Relaxed structures from a DFT study of these cases:
- an O vacancy with 2 N in place of 2 O beside it near the interface of amorphous Al2O3 on amorphous InGaZnO4
- an O vacancy near the interface of amorphous Al2O3 on amorphous InGaZnO4

They can include metastable forms and reference structures, such as a clean host or a free molecule. Learned potentials proposed many of the starting structures, and made any amorphous part.

A periodic cell (Al52Ga20In20N2O155Zn20, charge -2), relaxed in r2SCAN:
269
Lattice="11 0 0 0 11 0 0 0 25.6374" pbc="T T T"
Ga 8.336 3.749 0.283
O 7.55 9.476 0.257
O 0.258 9.924 0.256
In 2.66 4.088 0.552
Zn 6.917 0.248 0.686
Zn 3.502 0.614 0.69
In 3.941 7.579 0.944
O 9.117 5.295 0.987
O 1.457 7.725 1.065
In 9.397 9.06 1.085
O 5.836 3.094 1.181
In 0.051 6.168 1.171
Ga 5.663 5.053 1.286
N 3.881 5.498 1.403
O 9.049 2.666 1.618
Zn 10.985 2.911 1.625
O 0.382 0.992 1.749
O 3.031 2.24 1.671
O 3.321 9.974 1.687
Zn 1.502 9.538 1.847
O 0.902 4.477 2.215
O 5.885 0.26 2.403
O 8.817 10.563 2.516
Ga 5.846 2.081 2.642
O 9.671 7.509 2.556
Zn 8.477 5.716 2.825
N 6.536 5.611 2.885
Ga 10.393 0.293 3.1
O 4.402 7.842 3.065
Ga 2.874 2.041 3.471
Zn 8.88 2.907 3.522
O 0.415 9.713 3.5
In 4.311 9.932 3.541
O 1.092 6.74 3.698
O 7.21 2.088 3.876
O 4.636 2.694 3.919
Zn 5.064 4.773 3.958
Ga 1.404 4.903 3.973
Ga 10.743 7.964 4.004
Zn 2.958 7.14 4.091
In 6.153 7.34 4.238
In 7.417 10.909 4.183
O 2.963 0.429 4.338
O 9.443 4.547 4.306
O 1.682 3.046 4.398
O 10.143 1.476 4.493
O 3.259 5.226 4.606
O 6.051 9.416 4.583
Zn 1.612 10.16 5.02
O 2.956 8.806 5.119
O 7.994 6.995 5.176
Ga 5.757 2.454 5.521
O 8.812 10.084 5.542
Zn 0.118 3.036 5.631
O 6.196 4.25 5.592
O 10.721 8.16 5.811
O 0.891 4.941 5.915
O 6.636 0.936 5.992
In 8.299 5.06 5.953
O 5.154 6.854 6.13
In 2.83 4.087 6.393
In 9.825 0.584 6.489
O 4.18 2.371 6.614
In 8.73 8.278 6.686
O 0.866 10.766 6.734
Zn 0.331 6.546 6.755
In 3.917 8.281 6.889
Zn 2.779 0.942 6.976
O 9.773 2.648 7.05
O 1.533 2.547 7.168
Zn 5.686 5.4 7.347
O 4.187 10.398 7.29
O 9.487 6.323 7.468
O 1.777 7.681 7.629
In 6.372 10.838 7.686
O 7.484 4.457 7.806
O 7.115 8.877 7.914
Ga 0.836 9.287 7.86
O 4.026 4.535 8.101
O 8.463 0.449 8.15
In 8.097 2.571 8.496
Ga 4.402 2.702 8.558
O 10.141 9.061 8.629
O 6.083 1.893 8.667
In 0.265 3.046 8.767
Zn 8.587 5.514 9.041
O 4.204 8.329 9.029
O 3.317 1.166 9.086
Ga 3.868 10.227 9.176
O 5.949 6.113 9.264
O 1.957 9.767 9.336
O 10.938 1.149 9.597
Zn 2.264 7.621 9.577
O 9.463 3.797 9.661
In 6.292 8.141 9.671
O 5.646 10.411 9.877
O 1.691 3.892 10.016
In 9.354 10.927 9.987
Zn 1.655 0.533 10.075
Ga 9.991 7.896 10.124
Ga 4.653 5.266 10.232
O 8.332 7.052 10.252
O 4.532 3.395 10.404
O 0.498 6.936 10.403
Zn 6.1 1.305 10.564
O 8.054 1.499 10.601
O 3.19 6.387 10.74
Ga 2.871 2.997 11.2
O 9.748 9.362 11.299
In 1.196 5.316 11.592
O 2.185 1.379 11.697
In 9.216 2.84 11.685
O 3.379 9.318 11.814
Zn 7.505 6.24 11.94
O 5.422 5.897 11.974
Ga 4.217 7.47 11.954
O 5.893 8.453 11.953
O 5.199 1.211 12.243
O 10.972 3.653 12.264
Zn 5.022 10.306 12.271
O 8.117 4.502 12.387
O 2.811 4.217 12.556
O 10.11 1.05 12.759
Ga 0.933 1.248 13.023
Ga 9.784 8.92 13.09
O 8.297 7.722 13.217
Ga 2.291 9.1 13.306
Zn 4.361 4.88 13.381
O 0.539 8.269 13.419
O 3.256 7.325 13.495
O 0.561 5.602 13.637
Ga 5.911 2.014 13.688
Ga 6.684 8.421 13.749
O 7.76 2.156 13.784
O 1.532 10.734 13.899
O 5.861 3.825 14.018
Al 0.062 3.974 14.05
Al 7.749 4.028 14.042
O 6.254 10.174 14.043
O 0.979 2.483 14.34
Al 0.639 6.972 14.642
O 9.477 9.916 14.587
In 9.304 1.052 14.769
O 9.434 3.778 14.832
O 7.465 5.555 15.02
O 3.104 9.209 15.1
O 5.728 7.582 15.203
O 4.118 5.673 15.334
Al 3.643 7.484 15.306
O 5.305 1.425 15.378
O 10.202 7.223 15.614
Al 1.938 10.421 15.64
Al 6.183 10.905 15.647
O 1.97 6.759 15.733
O 3.063 3.381 15.832
Al 5.822 5.651 15.798
Al 8.634 6.472 16.033
Al 1.397 2.505 16.081
O 0.659 4.251 16.074
Al 2.447 5.032 16.071
Al 9.816 8.962 16.055
O 7.822 0.286 16.214
O 2.232 0.98 16.31
O 8.172 8.225 16.345
Al 4.585 2.737 16.409
O 0.453 9.657 16.368
O 10.522 1.858 16.476
Al 9.809 3.561 16.657
O 5.736 4.074 16.77
O 5.517 9.73 16.769
Al 6.493 8.191 16.909
O 8.061 2.789 17.232
O 8.914 5.127 17.179
O 6.636 6.362 17.347
O 3.951 7.645 17.282
Al 7.269 4.305 17.621
O 2.71 10.145 17.689
Al 7.88 1.132 17.764
O 2.506 5.197 17.844
Al 4.176 9.297 17.825
O 4.274 1.919 17.925
Al 2.612 1.038 18.148
O 1.523 2.572 18.058
Al 0.968 9.576 18.083
Al 2.717 6.862 18.323
O 10.298 3.503 18.496
O 1.354 7.933 18.544
O 6.463 0.519 18.629
Al 10.864 1.781 18.635
Al 1.141 4.297 18.639
O 10.169 9.087 18.554
O 6.721 8.479 18.687
O 0.851 0.202 18.826
O 9.302 0.799 18.752
O 0.098 5.736 18.879
Al 7.184 6.768 19.131
Al 9.44 5.036 19.22
O 7.46 4.728 19.33
O 8.922 6.826 19.308
Al 10.677 7.426 19.268
Al 5.093 1.494 19.466
O 4.524 9.334 19.603
Al 9.449 10.287 19.657
Al 6.358 9.942 19.782
O 3.315 0.871 19.88
O 3.435 6.716 19.934
O 1.863 4.237 20.339
O 5.918 6.366 20.319
O 0.418 1.921 20.441
O 5.957 2.8 20.436
O 7.965 10.16 20.504
Al 0.937 0.2 20.726
Al 4.819 7.75 20.706
Al 6.12 4.621 20.809
O 2.025 9.751 20.831
O 5.546 0.333 20.858
Al 3.722 10.446 20.946
O 9.736 4.723 20.954
O 0.078 7.476 20.992
Al 2.919 5.472 21.073
O 10.408 10.367 21.085
O 6.188 8.752 21.391
Al 1.259 3.01 21.481
O 4.353 4.573 21.656
Al 6.595 1.649 21.787
Al 0.009 5.806 21.849
Al 1.626 8.182 21.785
O 3.607 8.262 21.961
Al 7.54 9.596 22.142
O 8.237 2.363 22.212
O 1.797 6.298 22.155
O 7.13 4.875 22.336
Al 8.825 4.222 22.409
O 0.969 0.471 22.523
O 2.655 2.46 22.488
O 0.422 4.012 22.637
O 3.832 10.953 22.738
Al 4.121 3.339 22.921
Al 10.556 10.228 22.88
O 6.996 0.133 22.957
O 8.991 9.034 22.994
O 5.576 2.333 23.096
O 9.701 5.967 23.09
Al 2.43 0.86 23.309
O 0.718 8.866 23.259
Al 4.149 7.986 23.605
O 4.999 6.484 23.658
Al 5.341 10.91 23.701
Al 8.68 1.704 23.83
Al 6.529 5.746 23.799
Al 9.189 7.455 23.849
O 9.95 0.494 24.147
O 5.443 9.181 24.078
O 9.29 3.535 24.154
Al 0.087 3.914 24.342
O 7.502 7.146 24.364
O 4.067 3.433 24.673
O 2.825 8.213 24.683
O 2.115 0.554 24.964
Al 5.718 2.625 25.021
Al 1.06 8.432 25.012
O 7.501 1.923 25.149
O 6.687 4.535 25.123
O 5.182 0.802 25.232
O 1.003 5.117 25.197
O 10.259 7.686 25.236
O 0.465 2.532 25.326
Al 6.408 8.28 25.291
Al 0.414 0.733 25.532

A periodic cell (Al52Ga20In20N2O155Zn20, charge -2), relaxed in r2SCAN:
269
Lattice="11 0 0 0 11 0 0 0 25.6374" pbc="T T T"
O 0.166 9.947 0.154
Ga 8.368 3.686 0.261
O 7.331 9.093 0.397
In 2.627 4.054 0.497
Zn 3.481 0.591 0.712
Zn 6.553 10.781 0.84
O 9.021 5.286 0.953
N 3.881 5.552 1.133
In 10.951 6.109 1.13
O 1.252 7.795 1.107
In 9.33 8.963 1.095
O 5.799 3.121 1.231
In 3.34 7.53 1.19
Ga 5.63 5.07 1.302
O 3.009 2.245 1.644
O 9.146 2.649 1.595
O 3.265 9.856 1.606
O 0.376 0.908 1.71
Zn 0.063 2.869 1.66
Zn 1.379 9.814 1.81
O 0.951 4.495 2.145
O 8.705 10.516 2.41
O 5.659 0.227 2.453
O 9.662 7.428 2.552
Ga 5.82 2.051 2.657
N 6.489 5.626 2.88
Zn 8.441 5.681 2.853
O 4.332 7.803 3.04
Ga 10.268 0.273 3.05
Ga 2.838 2.05 3.464
Zn 8.882 2.881 3.509
O 0.33 9.715 3.469
In 4.213 9.889 3.566
O 1.193 6.758 3.659
O 7.24 1.988 3.783
O 4.608 2.661 3.929
Ga 1.411 4.911 3.939
Zn 5.126 4.728 4.033
Ga 10.787 7.918 3.965
O 2.832 0.38 4.183
O 9.428 4.55 4.25
In 7.376 10.873 4.223
O 1.583 3.04 4.314
Zn 3.029 7.096 4.344
In 6.138 7.324 4.254
O 10.098 1.455 4.438
O 6.002 9.375 4.537
O 3.276 5.154 4.562
Zn 1.526 10.148 5.03
O 7.949 6.942 5.215
O 2.948 8.846 5.156
O 8.807 10.079 5.524
Ga 5.651 2.423 5.583
Zn 0.105 3.066 5.632
O 6.21 4.18 5.605
O 10.725 8.146 5.763
O 6.519 0.887 5.948
O 0.9 4.988 5.867
In 8.368 5.013 5.987
O 5.024 6.832 6.085
In 2.798 4.142 6.438
In 9.803 0.616 6.466
O 4.077 2.373 6.627
In 8.732 8.271 6.677
Zn 0.354 6.58 6.781
O 0.861 10.795 6.76
O 9.697 2.723 6.976
In 3.929 8.339 6.958
Zn 2.671 0.962 7.092
O 1.464 2.605 7.17
Zn 5.692 5.441 7.348
O 4.148 10.446 7.358
O 9.516 6.325 7.467
O 1.785 7.723 7.656
In 6.344 10.865 7.716
O 7.457 4.513 7.822
O 7.072 8.889 7.882
Ga 0.831 9.325 7.916
O 8.433 0.494 8.118
O 4.035 4.56 8.105
In 8.072 2.61 8.482
O 6.053 1.914 8.628
Ga 4.375 2.73 8.566
O 10.126 9.072 8.654
In 0.243 3.103 8.798
Zn 8.582 5.564 9.044
O 3.259 1.234 9.134
O 4.206 8.374 9.09
O 5.951 6.162 9.259
Ga 3.841 10.274 9.252
O 1.937 9.815 9.393
Zn 2.284 7.654 9.613
O 10.864 1.222 9.671
O 9.434 3.836 9.651
In 6.329 8.181 9.695
O 1.735 3.911 10.011
O 5.6 10.481 9.967
In 9.296 10.914 9.965
Zn 1.575 0.572 10.122
Ga 4.696 5.286 10.247
Ga 10.017 7.924 10.176
O 8.355 7.073 10.29
O 4.581 3.407 10.413
O 0.539 6.974 10.452
Zn 6.066 1.406 10.574
O 8.021 1.527 10.602
O 3.224 6.398 10.765
Ga 2.904 2.994 11.185
O 9.804 9.392 11.355
In 9.223 2.851 11.636
In 1.286 5.355 11.593
O 2.189 1.402 11.73
O 3.405 9.325 11.829
O 5.464 5.907 11.989
Zn 7.546 6.237 11.956
Ga 4.255 7.488 11.971
O 5.923 8.469 11.995
O 10.975 3.716 12.176
Zn 5.081 10.333 12.205
O 5.21 1.248 12.288
O 8.159 4.5 12.437
O 2.855 4.207 12.553
O 10.138 1.147 12.837
Ga 0.967 1.298 13.073
Ga 9.82 8.906 13.131
O 8.336 7.704 13.274
Ga 2.319 9.107 13.308
Zn 4.4 4.879 13.372
O 3.291 7.331 13.516
O 0.585 8.258 13.465
Ga 5.942 2.03 13.725
O 0.672 5.567 13.72
Ga 6.721 8.435 13.764
O 7.786 2.179 13.898
Al 0.02 3.977 13.913
O 1.544 10.753 13.9
O 5.886 3.845 14.067
Al 7.787 4.032 14.087
O 6.318 10.189 14.069
O 1.003 2.593 14.371
O 9.521 9.896 14.643
Al 0.699 6.968 14.685
In 9.324 1.022 14.804
O 9.511 3.867 14.873
O 7.498 5.543 15.08
O 3.141 9.227 15.112
O 5.761 7.585 15.234
Al 3.688 7.499 15.314
O 5.333 1.424 15.411
O 4.149 5.681 15.35
Al 1.963 10.435 15.613
O 10.262 7.213 15.665
Al 6.222 10.909 15.662
Al 5.845 5.643 15.814
O 2.021 6.775 15.794
O 3.085 3.385 15.857
Al 8.697 6.46 16.043
Al 1.415 2.52 16.116
Al 2.522 5.05 16.111
Al 9.86 8.948 16.123
O 7.854 0.275 16.255
O 2.249 0.981 16.311
Al 4.613 2.742 16.414
O 0.733 4.256 16.423
O 8.21 8.192 16.388
O 0.521 9.646 16.367
O 10.551 1.863 16.476
Al 9.86 3.569 16.689
O 5.75 4.074 16.801
O 5.57 9.741 16.804
Al 6.519 8.175 16.919
O 8.084 2.809 17.243
O 8.946 5.136 17.232
O 4.009 7.668 17.309
O 6.636 6.348 17.395
Al 7.286 4.326 17.632
O 2.771 10.166 17.738
Al 7.916 1.155 17.772
Al 4.229 9.31 17.848
O 4.295 1.919 17.929
O 2.64 5.209 17.885
Al 2.652 1.032 18.142
O 1.559 2.516 18.113
Al 1.035 9.561 18.064
Al 2.785 6.875 18.341
O 10.307 3.473 18.535
Al 1.159 4.309 18.47
O 10.19 9.057 18.478
O 1.408 7.935 18.572
O 6.495 0.555 18.652
Al 10.905 1.773 18.675
O 6.741 8.477 18.711
O 9.338 0.8 18.751
O 0.861 0.149 18.856
O 0.131 5.734 18.855
Al 7.216 6.77 19.148
Al 9.479 5.026 19.203
Al 10.712 7.412 19.246
O 8.953 6.82 19.34
O 7.461 4.728 19.358
Al 5.109 1.514 19.459
Al 9.517 10.271 19.604
O 4.574 9.348 19.651
Al 6.4 9.965 19.757
O 3.348 0.883 19.894
O 3.497 6.747 19.964
O 1.912 4.245 20.289
O 5.974 6.396 20.387
O 8.018 10.161 20.447
O 0.453 1.868 20.471
O 5.928 2.832 20.453
Al 0.984 0.147 20.726
Al 4.868 7.776 20.75
Al 6.169 4.641 20.805
O 5.597 0.345 20.87
O 9.77 4.692 20.929
O 2.113 9.709 20.876
Al 3.772 10.489 20.947
O 0.124 7.447 20.97
Al 2.964 5.462 21.051
O 10.454 10.304 21.056
Al 1.324 3.007 21.414
O 6.238 8.783 21.466
Al 6.643 1.667 21.725
O 4.405 4.628 21.77
Al 0.096 5.735 21.774
Al 1.658 8.129 21.779
O 8.237 2.411 22.148
O 1.843 6.273 22.138
O 3.678 8.137 22.075
Al 7.627 9.658 22.084
O 2.688 2.411 22.447
Al 8.864 4.236 22.388
O 7.129 4.869 22.368
O 0.999 0.396 22.527
O 0.514 3.99 22.595
O 3.847 10.929 22.741
O 7.131 0.179 22.95
Al 4.152 3.262 22.9
Al 10.586 10.234 22.862
O 9.833 5.928 23.033
O 9.04 9.08 22.976
O 5.524 2.117 23.07
O 0.699 8.797 23.244
Al 2.441 0.834 23.306
Al 5.404 0.149 23.641
Al 9.383 7.459 23.693
Al 4.123 8.192 23.741
Al 8.644 1.713 23.768
Al 6.602 5.728 23.844
O 9.954 0.548 24.084
O 9.34 3.549 24.088
O 7.711 7.095 24.111
O 5.422 9.395 24.141
O 5.303 6.918 24.243
Al 0.116 3.926 24.288
O 4.122 3.405 24.639
Al 6.541 8.206 24.775
O 2.784 8.26 24.803
O 2.111 0.546 24.96
Al 0.973 8.462 25.023
O 7.505 2.08 25.067
Al 5.751 2.64 25.114
O 6.656 4.57 25.157
O 0.994 5.157 25.15
O 10.236 7.668 25.208
O 5.232 0.815 25.305
O 0.522 2.563 25.308
Al 0.373 0.759 25.467

A periodic cell (Al52Ga20In20N2O155Zn20), relaxed in r2SCAN:
269
Lattice="11 0 0 0 11 0 0 0 25.6374" pbc="T T T"
Ga 8.353 3.652 0.318
O 7.643 9.478 0.288
O 0.248 9.967 0.267
In 2.64 4.024 0.517
Zn 6.927 0.226 0.698
Zn 3.568 0.555 0.699
O 9.136 5.204 1.005
In 3.447 7.509 1.104
O 1.334 7.787 1.104
O 5.832 3.041 1.232
N 3.905 5.509 1.202
In 0.032 6.117 1.167
In 9.456 9.039 1.191
Ga 5.642 4.979 1.347
O 3.062 2.203 1.633
O 3.351 9.803 1.553
O 9.067 2.585 1.667
Zn 10.977 2.897 1.702
O 0.438 0.963 1.826
Zn 1.495 9.725 1.871
O 0.964 4.454 2.19
O 5.795 0.201 2.299
O 9.739 7.427 2.569
O 8.874 10.504 2.624
Ga 5.855 1.984 2.671
N 6.549 5.545 2.904
Zn 8.499 5.604 2.855
O 4.454 7.773 2.985
Ga 10.438 0.272 3.21
Ga 2.902 1.996 3.437
In 4.395 9.862 3.448
O 0.465 9.677 3.526
Zn 8.874 2.799 3.594
O 1.258 6.716 3.656
O 7.223 1.929 3.887
O 4.66 2.611 3.945
Ga 1.474 4.865 3.952
Ga 10.872 7.885 3.988
O 2.968 0.303 4.099
Zn 5.185 4.672 4.071
In 6.223 7.285 4.239
O 9.432 4.475 4.297
Zn 3.119 7.068 4.252
In 7.541 10.842 4.348
O 1.703 2.985 4.363
O 6.144 9.352 4.48
O 10.146 1.429 4.594
O 3.333 5.132 4.565
Zn 1.722 10.102 5.026
O 3.107 8.786 5.122
O 8.025 6.93 5.229
Ga 5.742 2.33 5.581
Zn 0.123 2.959 5.622
O 6.258 4.109 5.642
O 8.915 10.084 5.732
O 0.918 4.888 5.848
O 10.796 8.07 5.779
In 8.37 4.993 6.003
O 6.66 0.848 6.071
O 5.145 6.774 6.082
In 2.832 4.001 6.353
O 4.133 2.263 6.599
In 8.817 8.214 6.738
O 0.985 10.706 6.735
In 9.917 0.531 6.786
Zn 0.408 6.484 6.758
In 4.033 8.264 6.938
Zn 2.74 0.875 7.099
O 9.742 2.64 7.083
O 1.499 2.516 7.162
Zn 5.699 5.353 7.368
O 4.235 10.356 7.363
O 9.573 6.22 7.46
O 1.886 7.607 7.6
O 7.495 4.471 7.849
Ga 0.912 9.195 7.832
In 6.433 10.805 7.816
O 7.092 8.799 7.89
O 4.016 4.479 8.034
O 8.468 0.423 8.388
In 8.072 2.577 8.537
Ga 4.375 2.683 8.54
O 10.201 8.908 8.474
O 6.056 1.896 8.651
In 0.266 3.064 8.768
O 3.312 1.147 9.104
Zn 8.627 5.522 9.056
O 4.248 8.286 9.09
Ga 3.885 10.175 9.242
O 5.933 6.069 9.284
O 1.977 9.71 9.338
O 10.944 1.057 9.355
Zn 2.281 7.554 9.569
O 9.493 3.821 9.68
In 6.335 8.095 9.685
Zn 1.627 0.497 10.016
O 1.685 3.892 10.024
O 5.646 10.428 9.96
Ga 10.011 7.923 10.053
O 8.345 7.066 10.239
Ga 4.678 5.246 10.306
In 9.366 0.196 10.378
O 4.519 3.375 10.403
O 0.495 6.928 10.391
Zn 5.993 1.419 10.578
O 7.931 1.72 10.664
O 3.184 6.347 10.771
Ga 2.855 2.981 11.201
O 9.745 9.358 11.245
O 2.135 1.362 11.637
In 1.196 5.316 11.599
In 9.163 3.022 11.698
O 3.397 9.32 11.795
O 5.408 5.888 12.015
Zn 7.492 6.331 11.962
Ga 4.21 7.471 11.96
O 5.905 8.425 11.971
Zn 5.06 10.308 12.215
O 5.152 1.224 12.277
O 10.99 3.613 12.297
O 10.06 0.989 12.45
O 8.109 4.621 12.456
O 2.786 4.166 12.59
Ga 0.858 1.233 12.921
Ga 9.786 8.92 13.034
O 8.292 7.761 13.234
Ga 2.28 9.117 13.271
Zn 4.341 4.85 13.401
O 0.527 8.277 13.387
O 3.225 7.345 13.488
O 0.513 5.607 13.609
Ga 5.927 2.003 13.698
O 7.791 2.183 13.76
Ga 6.671 8.447 13.773
O 1.47 10.737 13.841
O 5.857 3.811 14.034
Al 0.031 3.981 14.086
Al 7.712 4.069 14.077
O 6.263 10.203 14.051
O 0.703 2.325 14.364
O 9.48 9.992 14.495
Al 0.617 6.981 14.606
In 9.328 1.109 14.746
O 9.387 3.808 14.863
O 7.424 5.585 15.054
O 3.044 9.226 15.092
O 5.7 7.607 15.218
O 4.088 5.684 15.323
Al 3.595 7.501 15.296
O 5.324 1.448 15.399
O 10.169 7.259 15.56
Al 1.863 10.437 15.588
O 1.932 6.76 15.716
Al 6.195 10.927 15.659
O 3.027 3.366 15.775
Al 5.781 5.696 15.823
Al 9.771 9.003 15.943
O 0.652 4.247 15.967
Al 2.421 5.03 16.041
Al 8.62 6.505 16.026
Al 1.347 2.499 16.063
O 7.845 0.315 16.212
O 2.183 0.98 16.281
O 8.151 8.269 16.321
Al 4.562 2.759 16.394
O 0.38 9.686 16.36
O 10.469 1.883 16.548
Al 9.75 3.588 16.678
O 5.69 4.113 16.793
O 5.496 9.758 16.774
Al 6.474 8.221 16.908
O 8.907 5.18 17.198
O 8.028 2.844 17.25
O 3.91 7.659 17.263
O 6.617 6.394 17.369
Al 7.232 4.366 17.633
O 2.662 10.165 17.69
Al 7.884 1.173 17.76
O 2.46 5.201 17.818
Al 4.125 9.316 17.791
O 4.232 1.932 17.915
O 1.507 2.597 18.026
Al 2.579 1.051 18.112
Al 0.921 9.582 18.068
Al 2.679 6.867 18.301
O 10.301 3.562 18.486
O 1.329 7.946 18.545
O 6.45 0.568 18.611
Al 10.838 1.821 18.598
Al 1.142 4.303 18.684
O 6.711 8.514 18.679
O 10.193 9.132 18.679
O 0.814 0.221 18.804
O 9.276 0.862 18.798
O 0.121 5.759 18.995
Al 7.181 6.813 19.142
Al 9.434 5.07 19.231
O 7.444 4.774 19.347
O 8.921 6.856 19.332
Al 10.669 7.465 19.328
Al 5.073 1.554 19.447
O 4.484 9.373 19.573
Al 6.334 9.991 19.713
Al 9.492 10.37 19.711
O 3.231 0.904 19.894
O 3.417 6.735 19.913
O 5.924 6.43 20.348
O 0.434 1.965 20.395
O 5.932 2.852 20.438
O 1.914 4.227 20.352
O 7.966 10.158 20.465
Al 1.027 0.265 20.643
Al 4.771 7.784 20.683
O 5.521 0.389 20.826
Al 6.136 4.681 20.821
O 2.033 9.756 20.865
Al 3.73 10.492 20.924
O 9.72 4.71 20.96
Al 2.935 5.493 21.072
O 0.038 7.507 21.071
O 10.429 10.478 21.177
O 6.084 8.844 21.359
Al 1.319 2.976 21.484
O 4.395 4.665 21.693
Al 6.575 1.691 21.769
Al 0.031 5.756 21.814
Al 1.624 8.183 21.799
O 3.595 8.188 22.026
Al 7.466 9.631 22.037
O 1.784 6.291 22.148
O 8.239 2.344 22.202
O 1.139 0.655 22.444
Al 8.828 4.178 22.405
O 7.147 4.882 22.37
O 2.763 2.528 22.48
O 0.446 3.954 22.633
O 3.865 10.935 22.741
O 6.977 0.124 22.936
Al 4.191 3.416 22.938
Al 10.864 10.508 22.885
O 5.621 2.378 23.109
O 9.777 5.848 23.124
O 8.392 8.762 23.247
Al 2.564 0.965 23.338
O 0.721 8.979 23.28
Al 4.168 7.934 23.669
Al 5.35 10.887 23.7
Al 8.691 1.696 23.819
O 5.062 6.481 23.807
Al 6.536 5.642 23.897
Al 9.216 7.25 23.914
O 10.019 0.526 24.104
O 5.487 9.143 24.15
O 9.3 3.48 24.165
Al 0.087 3.915 24.336
O 7.601 6.882 24.608
Al 7.084 8.561 24.584
O 4.08 3.397 24.69
O 2.821 8.183 24.747
O 2.136 0.563 24.956
Al 5.744 2.612 25.042
Al 1.018 8.485 25.025
O 6.693 4.382 25.141
O 5.19 0.788 25.203
O 7.536 1.844 25.172
O 1.006 5.132 25.183
O 10.28 7.695 25.223
O 0.495 2.562 25.383
Al 0.47 0.776 25.602
